Relaxed structures from a DFT study of RuO2 adsorbed on Ru(10-15)

They can include metastable forms and reference structures, such as a clean host or a free molecule. Learned potentials proposed many of the starting structures, and made any amorphous part.

A slab (O2Ru81), relaxed in rev-vdW-DF2 with the first 40 atoms held:
83
Lattice="12.5651 0 0 -1.1695 10.7792 0 0 0 22.5" pbc="T T F"
Ru 6.883 0.747 6
Ru 6.591 3.442 6
Ru 6.299 6.136 6
Ru 6.006 8.831 6
Ru 0.308 0.034 6.134
Ru 0.016 2.728 6.134
Ru -0.276 5.423 6.134
Ru -0.569 8.118 6.134
Ru 4.544 1.856 6.804
Ru 4.252 4.551 6.804
Ru 3.96 7.246 6.804
Ru 3.667 9.941 6.804
Ru 10.535 1.143 6.937
Ru 10.242 3.838 6.937
Ru 9.95 6.533 6.937
Ru 9.657 9.227 6.937
Ru 2.498 0.271 7.607
Ru 2.205 2.966 7.607
Ru 1.913 5.661 7.607
Ru 1.621 8.355 7.607
Ru 8.196 2.252 7.741
Ru 7.903 4.947 7.741
Ru 7.611 7.642 7.741
Ru 7.318 10.337 7.741
Ru 0.159 1.381 8.411
Ru -0.134 4.075 8.411
Ru -0.426 6.77 8.411
Ru -0.718 9.465 8.411
Ru 6.149 0.667 8.544
Ru 5.857 3.362 8.544
Ru 5.564 6.057 8.544
Ru 5.272 8.752 8.544
Ru 10.385 2.49 9.214
Ru 10.092 5.185 9.214
Ru 9.8 7.88 9.214
Ru 9.508 10.574 9.214
Ru 3.81 1.777 9.348
Ru 3.518 4.471 9.348
Ru 3.225 7.166 9.348
Ru 2.933 9.861 9.348
Ru 8.345 0.91 10.008
Ru 8.058 3.601 10.008
Ru 7.761 6.29 10.007
Ru 7.462 8.99 10.024
Ru 1.766 0.194 10.122
Ru 1.476 2.889 10.114
Ru 1.186 5.577 10.115
Ru 0.887 8.272 10.123
Ru 6.002 2.022 10.794
Ru 5.711 4.706 10.796
Ru 5.418 7.411 10.805
Ru 5.122 10.092 10.807
Ru 11.971 1.304 10.933
Ru 11.669 3.993 10.947
Ru 11.387 6.684 10.933
Ru 11.107 9.385 10.933
Ru 3.621 3.119 11.637
Ru 3.039 8.51 11.639
Ru 3.923 0.423 11.653
Ru 9.627 2.402 11.732
Ru 9.333 5.107 11.732
Ru 3.334 5.816 11.65
Ru 9.065 7.743 11.737
Ru 8.763 10.55 11.736
Ru 1.59 1.547 12.322
Ru 1.27 4.227 12.325
Ru 1.007 6.911 12.325
Ru 0.741 9.623 12.316
Ru 7.524 0.849 12.469
Ru 7.258 3.516 12.473
Ru 6.944 6.176 12.471
Ru 6.648 8.902 12.539
Ru 11.908 2.645 13.092
Ru 11.61 5.36 13.091
Ru 11.25 8.067 13.146
Ru 10.965 10.703 13.147
Ru 5.301 1.945 13.224
Ru 5.006 4.628 13.223
Ru 4.685 7.297 13.241
Ru 4.387 10.048 13.243
Ru 9.054 9.16 13.907
O 7.296 8.963 14.417
O 10.844 9.357 14.687

A slab (O2Ru81), relaxed in rev-vdW-DF2 with the first 40 atoms held:
83
Lattice="12.5651 0 0 -1.1695 10.7792 0 0 0 22.5" pbc="T T F"
Ru 6.883 0.747 6
Ru 6.591 3.442 6
Ru 6.299 6.136 6
Ru 6.006 8.831 6
Ru 0.308 0.034 6.134
Ru 0.016 2.728 6.134
Ru -0.276 5.423 6.134
Ru -0.569 8.118 6.134
Ru 4.544 1.856 6.804
Ru 4.252 4.551 6.804
Ru 3.96 7.246 6.804
Ru 3.667 9.941 6.804
Ru 10.535 1.143 6.937
Ru 10.242 3.838 6.937
Ru 9.95 6.533 6.937
Ru 9.657 9.227 6.937
Ru 2.498 0.271 7.607
Ru 2.205 2.966 7.607
Ru 1.913 5.661 7.607
Ru 1.621 8.355 7.607
Ru 8.196 2.252 7.741
Ru 7.903 4.947 7.741
Ru 7.611 7.642 7.741
Ru 7.318 10.337 7.741
Ru 0.159 1.381 8.411
Ru -0.134 4.075 8.411
Ru -0.426 6.77 8.411
Ru -0.718 9.465 8.411
Ru 6.149 0.667 8.544
Ru 5.857 3.362 8.544
Ru 5.564 6.057 8.544
Ru 5.272 8.752 8.544
Ru 10.385 2.49 9.214
Ru 10.092 5.185 9.214
Ru 9.8 7.88 9.214
Ru 9.508 10.574 9.214
Ru 3.81 1.777 9.348
Ru 3.518 4.471 9.348
Ru 3.225 7.166 9.348
Ru 2.933 9.861 9.348
Ru 8.349 0.907 10.008
Ru 8.056 3.597 10.011
Ru 7.774 6.298 10.015
Ru 7.469 8.988 10.013
Ru 1.765 0.201 10.115
Ru 1.474 2.886 10.116
Ru 1.183 5.576 10.106
Ru 0.881 8.291 10.116
Ru 6.006 2.011 10.791
Ru 5.718 4.711 10.79
Ru 5.404 7.398 10.827
Ru 5.115 10.101 10.82
Ru 11.975 1.308 10.919
Ru 11.671 4.001 10.93
Ru 11.381 6.687 10.933
Ru 11.089 9.375 10.938
Ru 3.923 0.426 11.644
Ru 3.634 3.117 11.646
Ru 3.347 5.801 11.639
Ru 3.092 8.513 11.574
Ru 9.631 2.409 11.742
Ru 9.34 5.097 11.739
Ru 9.033 7.789 11.772
Ru 8.735 10.49 11.752
Ru 1.569 1.545 12.323
Ru 1.28 4.23 12.322
Ru 1.019 6.832 12.348
Ru 0.663 9.71 12.428
Ru 7.555 0.821 12.477
Ru 7.249 3.509 12.475
Ru 6.979 6.203 12.476
Ru 6.732 8.907 12.465
Ru 12.102 0.021 13.066
Ru 11.889 2.665 13.069
Ru 11.604 5.341 13.075
Ru 11.368 8.024 13.122
Ru 5.32 1.916 13.22
Ru 5.027 4.646 13.218
Ru 4.69 7.234 13.304
Ru 4.386 10.08 13.3
Ru 2.243 8.455 14.003
O 0.344 8.834 14.264
O 4.104 8.582 14.614

A slab (O2Ru81), relaxed in rev-vdW-DF2 with the first 40 atoms held:
83
Lattice="12.5651 0 0 -1.1695 10.7792 0 0 0 22.5" pbc="T T F"
Ru 6.883 0.747 6
Ru 6.591 3.442 6
Ru 6.299 6.136 6
Ru 6.006 8.831 6
Ru 0.308 0.034 6.134
Ru 0.016 2.728 6.134
Ru -0.276 5.423 6.134
Ru -0.569 8.118 6.134
Ru 4.544 1.856 6.804
Ru 4.252 4.551 6.804
Ru 3.96 7.246 6.804
Ru 3.667 9.941 6.804
Ru 10.535 1.143 6.937
Ru 10.242 3.838 6.937
Ru 9.95 6.533 6.937
Ru 9.657 9.227 6.937
Ru 2.498 0.271 7.607
Ru 2.205 2.966 7.607
Ru 1.913 5.661 7.607
Ru 1.621 8.355 7.607
Ru 8.196 2.252 7.741
Ru 7.903 4.947 7.741
Ru 7.611 7.642 7.741
Ru 7.318 10.337 7.741
Ru 0.159 1.381 8.411
Ru -0.134 4.075 8.411
Ru -0.426 6.77 8.411
Ru -0.718 9.465 8.411
Ru 6.149 0.667 8.544
Ru 5.857 3.362 8.544
Ru 5.564 6.057 8.544
Ru 5.272 8.752 8.544
Ru 10.385 2.49 9.214
Ru 10.092 5.185 9.214
Ru 9.8 7.88 9.214
Ru 9.508 10.574 9.214
Ru 3.81 1.777 9.348
Ru 3.518 4.471 9.348
Ru 3.225 7.166 9.348
Ru 2.933 9.861 9.348
Ru 8.351 0.909 10.006
Ru 8.055 3.603 10.009
Ru 7.766 6.296 10.006
Ru 7.476 8.989 10.026
Ru 1.766 0.195 10.108
Ru 1.474 2.885 10.115
Ru 1.185 5.57 10.114
Ru 0.885 8.263 10.115
Ru 6.009 2.016 10.789
Ru 5.714 4.717 10.791
Ru 5.409 7.401 10.823
Ru 5.109 10.104 10.827
Ru 11.969 1.293 10.927
Ru 11.68 3.99 10.922
Ru 11.381 6.694 10.937
Ru 11.087 9.38 10.933
Ru 3.928 0.442 11.639
Ru 3.635 3.124 11.645
Ru 3.338 5.816 11.645
Ru 3.092 8.518 11.574
Ru 9.629 2.411 11.744
Ru 9.338 5.101 11.741
Ru 8.739 10.498 11.749
Ru 9.03 7.803 11.773
Ru 1.569 1.531 12.323
Ru 1.283 4.216 12.322
Ru 0.979 6.828 12.424
Ru 0.702 9.713 12.353
Ru 7.561 0.834 12.472
Ru 7.248 3.517 12.474
Ru 6.978 6.211 12.479
Ru 6.725 8.909 12.469
Ru 11.89 2.644 13.068
Ru 11.541 5.274 13.071
Ru 11.363 8.071 13.122
Ru 11.01 10.748 13.072
Ru 5.323 1.929 13.219
Ru 5.024 4.662 13.218
Ru 4.691 7.263 13.302
Ru 4.377 10.111 13.303
Ru 2.252 8.389 14.002
O 0.478 7.61 14.263
O 4.095 8.667 14.616

A slab (O2Ru81), relaxed in rev-vdW-DF2 with the first 40 atoms held:
83
Lattice="12.5651 0 0 -1.1695 10.7792 0 0 0 22.5" pbc="T T F"
Ru 6.883 0.747 6
Ru 6.591 3.442 6
Ru 6.299 6.136 6
Ru 6.006 8.831 6
Ru 0.308 0.034 6.134
Ru 0.016 2.728 6.134
Ru -0.276 5.423 6.134
Ru -0.569 8.118 6.134
Ru 4.544 1.856 6.804
Ru 4.252 4.551 6.804
Ru 3.96 7.246 6.804
Ru 3.667 9.941 6.804
Ru 10.535 1.143 6.937
Ru 10.242 3.838 6.937
Ru 9.95 6.533 6.937
Ru 9.657 9.227 6.937
Ru 2.498 0.271 7.607
Ru 2.205 2.966 7.607
Ru 1.913 5.661 7.607
Ru 1.621 8.355 7.607
Ru 8.196 2.252 7.741
Ru 7.903 4.947 7.741
Ru 7.611 7.642 7.741
Ru 7.318 10.337 7.741
Ru 0.159 1.381 8.411
Ru -0.134 4.075 8.411
Ru -0.426 6.77 8.411
Ru -0.718 9.465 8.411
Ru 6.149 0.667 8.544
Ru 5.857 3.362 8.544
Ru 5.564 6.057 8.544
Ru 5.272 8.752 8.544
Ru 10.385 2.49 9.214
Ru 10.092 5.185 9.214
Ru 9.8 7.88 9.214
Ru 9.508 10.574 9.214
Ru 3.81 1.777 9.348
Ru 3.518 4.471 9.348
Ru 3.225 7.166 9.348
Ru 2.933 9.861 9.348
Ru 8.354 0.91 10.015
Ru 8.059 3.599 10.026
Ru 7.763 6.296 10.009
Ru 7.471 8.989 10.012
Ru 1.772 0.183 10.104
Ru 1.461 2.887 10.107
Ru 1.185 5.589 10.106
Ru 0.891 8.276 10.11
Ru 5.988 2.011 10.829
Ru 5.694 4.712 10.827
Ru 5.425 7.406 10.79
Ru 5.134 10.101 10.79
Ru 11.383 6.692 10.927
Ru 11.087 9.383 10.93
Ru 11.96 1.307 10.954
Ru 11.668 3.981 10.956
Ru 3.935 0.412 11.635
Ru 3.659 3.124 11.581
Ru 3.347 5.832 11.635
Ru 3.05 8.511 11.645
Ru 9.32 5.105 11.747
Ru 9.046 7.798 11.743
Ru 8.751 10.489 11.737
Ru 9.617 2.407 11.765
Ru 1.598 1.421 12.334
Ru 1.275 4.346 12.338
Ru 0.988 6.92 12.316
Ru 0.698 9.622 12.316
Ru 7.555 0.82 12.481
Ru 7.306 3.519 12.472
Ru 6.965 6.214 12.479
Ru 6.665 8.901 12.476
Ru 11.586 5.385 13.076
Ru 11.314 8.046 13.072
Ru 11.016 10.704 13.079
Ru 12.046 2.668 13.186
Ru 4.736 7.313 13.22
Ru 4.441 10.043 13.219
Ru 5.252 1.863 13.309
Ru 4.945 4.696 13.307
Ru 2.75 3.024 14.017
O 0.922 2.838 14.499
O 4.638 3.229 14.604

A slab (O2Ru81), relaxed in rev-vdW-DF2 with the first 40 atoms held:
83
Lattice="12.5651 0 0 -1.1695 10.7792 0 0 0 22.5" pbc="T T F"
Ru 6.883 0.747 6
Ru 6.591 3.442 6
Ru 6.299 6.136 6
Ru 6.006 8.831 6
Ru 0.308 0.034 6.134
Ru 0.016 2.728 6.134
Ru -0.276 5.423 6.134
Ru -0.569 8.118 6.134
Ru 4.544 1.856 6.804
Ru 4.252 4.551 6.804
Ru 3.96 7.246 6.804
Ru 3.667 9.941 6.804
Ru 10.535 1.143 6.937
Ru 10.242 3.838 6.937
Ru 9.95 6.533 6.937
Ru 9.657 9.227 6.937
Ru 2.498 0.271 7.607
Ru 2.205 2.966 7.607
Ru 1.913 5.661 7.607
Ru 1.621 8.355 7.607
Ru 8.196 2.252 7.741
Ru 7.903 4.947 7.741
Ru 7.611 7.642 7.741
Ru 7.318 10.337 7.741
Ru 0.159 1.381 8.411
Ru -0.134 4.075 8.411
Ru -0.426 6.77 8.411
Ru -0.718 9.465 8.411
Ru 6.149 0.667 8.544
Ru 5.857 3.362 8.544
Ru 5.564 6.057 8.544
Ru 5.272 8.752 8.544
Ru 10.385 2.49 9.214
Ru 10.092 5.185 9.214
Ru 9.8 7.88 9.214
Ru 9.508 10.574 9.214
Ru 3.81 1.777 9.348
Ru 3.518 4.471 9.348
Ru 3.225 7.166 9.348
Ru 2.933 9.861 9.348
Ru 8.346 0.901 10.011
Ru 8.032 3.592 10.006
Ru 7.755 6.309 10.015
Ru 7.471 8.992 10.012
Ru 1.769 0.193 10.116
Ru 1.473 2.892 10.119
Ru 1.183 5.58 10.122
Ru 0.895 8.281 10.113
Ru 5.997 2.008 10.796
Ru 5.713 4.707 10.789
Ru 5.42 7.404 10.802
Ru 5.128 10.094 10.801
Ru 11.704 3.979 10.943
Ru 11.393 6.695 10.943
Ru 11.091 9.38 10.941
Ru 11.97 1.311 10.954
Ru 3.933 0.427 11.645
Ru 3.635 3.117 11.642
Ru 3.345 5.823 11.647
Ru 3.057 8.505 11.645
Ru 9.634 2.376 11.728
Ru 9.353 5.162 11.694
Ru 9.045 7.812 11.739
Ru 8.755 10.502 11.731
Ru 1.585 1.531 12.334
Ru 1.283 4.233 12.344
Ru 1.012 6.939 12.329
Ru 0.699 9.626 12.324
Ru 7.542 0.813 12.473
Ru 7.016 6.173 12.527
Ru 6.679 8.886 12.474
Ru 7.253 3.517 12.589
Ru 11.541 5.366 13.086
Ru 11.331 8.053 13.089
Ru 11.032 10.714 13.097
Ru 5.298 1.918 13.232
Ru 11.925 2.678 13.159
Ru 4.954 4.641 13.231
Ru 4.716 7.337 13.238
Ru 4.439 10.018 13.231
Ru 9.475 3.876 13.889
O 7.768 4.82 14.061
O 10.842 2.888 14.707
